Relaxed structures from a DFT study of Y on Mo's site in Mo (Im-3m)

They can include metastable forms and reference structures, such as a clean host or a free molecule. Learned potentials proposed many of the starting structures, and made any amorphous part.

A periodic cell (Mo215Y), relaxed in r2SCAN:
216
Lattice="-9.4532 9.4532 9.4532 9.4532 -9.4532 9.4532 9.4532 9.4532 -9.4532" pbc="T T T"
Mo 7.828 7.828 -7.828
Mo 6.305 6.305 -6.305
Mo 9.453 6.29 -6.29
Mo 6.29 9.453 -6.29
Mo 4.727 4.727 -4.727
Mo 7.879 4.726 -4.726
Mo 11.027 4.726 -4.726
Mo 4.726 7.879 -4.726
Mo 7.877 7.877 -4.707
Mo 4.726 11.027 -4.726
Mo 6.301 3.151 -3.151
Mo 12.606 3.151 -3.151
Mo 3.151 6.301 -3.151
Mo 6.302 6.302 -3.152
Mo 3.151 12.606 -3.151
Mo 3.148 3.148 -3.148
Mo 9.453 3.15 -3.15
Mo 9.453 6.3 -3.146
Mo 3.15 9.453 -3.15
Mo 6.3 9.453 -3.146
Mo 1.626 1.626 -1.626
Mo 4.746 1.577 -1.577
Mo 7.882 1.576 -1.576
Mo 11.024 1.576 -1.576
Mo 14.16 1.577 -1.577
Mo 1.577 4.746 -1.577
Mo 4.727 4.727 -1.574
Mo 7.878 4.727 -1.575
Mo 11.029 4.727 -1.575
Mo 1.576 7.882 -1.576
Mo 4.727 7.878 -1.575
Mo 7.877 7.877 -1.571
Mo 1.576 11.024 -1.576
Mo 4.727 11.029 -1.575
Mo 1.577 14.16 -1.577
Y 0 0 0
Mo 3.187 0 0
Mo 6.314 0 0
Mo 9.453 0 0
Mo 12.593 0 0
Mo 15.72 0 0
Mo 0 3.187 0
Mo 3.163 3.163 0
Mo 6.308 3.153 0
Mo 9.453 3.152 0
Mo 12.599 3.153 0
Mo 0 6.314 0
Mo 3.153 6.308 0
Mo 6.303 6.303 0
Mo 9.453 6.301 0
Mo 0 9.453 0
Mo 3.152 9.453 0
Mo 6.301 9.453 0
Mo 0 12.593 0
Mo 3.153 12.599 0
Mo 0 15.72 0
Mo 1.626 -1.626 1.626
Mo 4.746 -1.577 1.577
Mo 7.882 -1.576 1.576
Mo 11.024 -1.576 1.576
Mo 14.16 -1.577 1.577
Mo -1.626 1.626 1.626
Mo 1.626 1.626 1.626
Mo 4.746 1.577 1.577
Mo 7.882 1.576 1.576
Mo 11.024 1.576 1.576
Mo 14.16 1.577 1.577
Mo -1.577 4.746 1.577
Mo 1.577 4.746 1.577
Mo 4.727 4.727 1.574
Mo 7.878 4.727 1.575
Mo 11.029 4.727 1.575
Mo -1.576 7.882 1.576
Mo 1.576 7.882 1.576
Mo 4.727 7.878 1.575
Mo 7.877 7.877 1.571
Mo -1.576 11.024 1.576
Mo 1.576 11.024 1.576
Mo 4.727 11.029 1.575
Mo -1.577 14.16 1.577
Mo 1.577 14.16 1.577
Mo 3.148 -3.148 3.148
Mo 9.453 -3.15 3.15
Mo -3.148 3.148 3.148
Mo 3.148 3.148 3.148
Mo 9.453 3.15 3.15
Mo 9.453 6.3 3.146
Mo -3.15 9.453 3.15
Mo 3.15 9.453 3.15
Mo 6.3 9.453 3.146
Mo 6.301 -3.151 3.151
Mo 12.606 -3.151 3.151
Mo 0 0 3.187
Mo 3.163 0 3.163
Mo 6.308 0 3.153
Mo 9.453 0 3.152
Mo 12.599 0 3.153
Mo 0 3.163 3.163
Mo 6.301 3.151 3.151
Mo 12.606 3.151 3.151
Mo -3.151 6.301 3.151
Mo 0 6.308 3.153
Mo 3.151 6.301 3.151
Mo 6.302 6.302 3.152
Mo 0 9.453 3.152
Mo -3.151 12.606 3.151
Mo 0 12.599 3.153
Mo 3.151 12.606 3.151
Mo 4.727 -4.727 4.727
Mo 7.879 -4.726 4.726
Mo 11.027 -4.726 4.726
Mo 1.577 -1.577 4.746
Mo 4.727 -1.574 4.727
Mo 7.878 -1.575 4.727
Mo 11.029 -1.575 4.727
Mo -1.577 1.577 4.746
Mo 1.577 1.577 4.746
Mo 4.727 1.574 4.727
Mo 7.878 1.575 4.727
Mo 11.029 1.575 4.727
Mo -4.727 4.727 4.727
Mo -1.574 4.727 4.727
Mo 1.574 4.727 4.727
Mo 4.727 4.727 4.727
Mo 7.879 4.726 4.726
Mo 11.027 4.726 4.726
Mo -4.726 7.879 4.726
Mo -1.575 7.878 4.727
Mo 1.575 7.878 4.727
Mo 4.726 7.879 4.726
Mo 7.877 7.877 4.707
Mo -4.726 11.027 4.726
Mo -1.575 11.029 4.727
Mo 1.575 11.029 4.727
Mo 4.726 11.027 4.726
Mo 6.305 -6.305 6.305
Mo 9.453 -6.29 6.29
Mo 3.151 -3.151 6.301
Mo 6.302 -3.152 6.302
Mo 9.453 -3.146 6.3
Mo 0 0 6.314
Mo 3.153 0 6.308
Mo 6.303 0 6.303
Mo 9.453 0 6.301
Mo 9.453 3.146 6.3
Mo -3.151 3.151 6.301
Mo 0 3.153 6.308
Mo 3.151 3.151 6.301
Mo 6.302 3.152 6.302
Mo -6.305 6.305 6.305
Mo -3.152 6.302 6.302
Mo 0 6.303 6.303
Mo 3.152 6.302 6.302
Mo 6.305 6.305 6.305
Mo 9.453 6.29 6.29
Mo -6.29 9.453 6.29
Mo -3.146 9.453 6.3
Mo 0 9.453 6.301
Mo 3.146 9.453 6.3
Mo 6.29 9.453 6.29
Mo 7.828 -7.828 7.828
Mo -7.828 7.828 7.828
Mo 7.828 7.828 7.828
Mo 4.726 -4.726 7.879
Mo 7.877 -4.707 7.877
Mo 1.576 -1.576 7.882
Mo 4.727 -1.575 7.878
Mo 7.877 -1.571 7.877
Mo -1.576 1.576 7.882
Mo 1.576 1.576 7.882
Mo 4.727 1.575 7.878
Mo 7.877 1.571 7.877
Mo -4.726 4.726 7.879
Mo -1.575 4.727 7.878
Mo 1.575 4.727 7.878
Mo 4.726 4.726 7.879
Mo 7.877 4.707 7.877
Mo -4.707 7.877 7.877
Mo -1.571 7.877 7.877
Mo 1.571 7.877 7.877
Mo 4.707 7.877 7.877
Mo 6.29 -6.29 9.453
Mo 3.15 -3.15 9.453
Mo 6.3 -3.146 9.453
Mo 0 0 9.453
Mo 3.152 0 9.453
Mo 6.301 0 9.453
Mo -3.15 3.15 9.453
Mo 3.15 3.15 9.453
Mo 6.3 3.146 9.453
Mo 0 3.152 9.453
Mo -6.29 6.29 9.453
Mo -3.146 6.3 9.453
Mo 0 6.301 9.453
Mo 3.146 6.3 9.453
Mo 6.29 6.29 9.453
Mo 4.726 -4.726 11.027
Mo 1.576 -1.576 11.024
Mo 4.727 -1.575 11.029
Mo -1.576 1.576 11.024
Mo 1.576 1.576 11.024
Mo 4.727 1.575 11.029
Mo -4.726 4.726 11.027
Mo -1.575 4.727 11.029
Mo 1.575 4.727 11.029
Mo 4.726 4.726 11.027
Mo 3.151 -3.151 12.606
Mo 0 0 12.593
Mo 3.153 0 12.599
Mo -3.151 3.151 12.606
Mo 0 3.153 12.599
Mo 3.151 3.151 12.606
Mo 1.577 -1.577 14.16
Mo -1.577 1.577 14.16
Mo 1.577 1.577 14.16
Mo 0 0 15.72
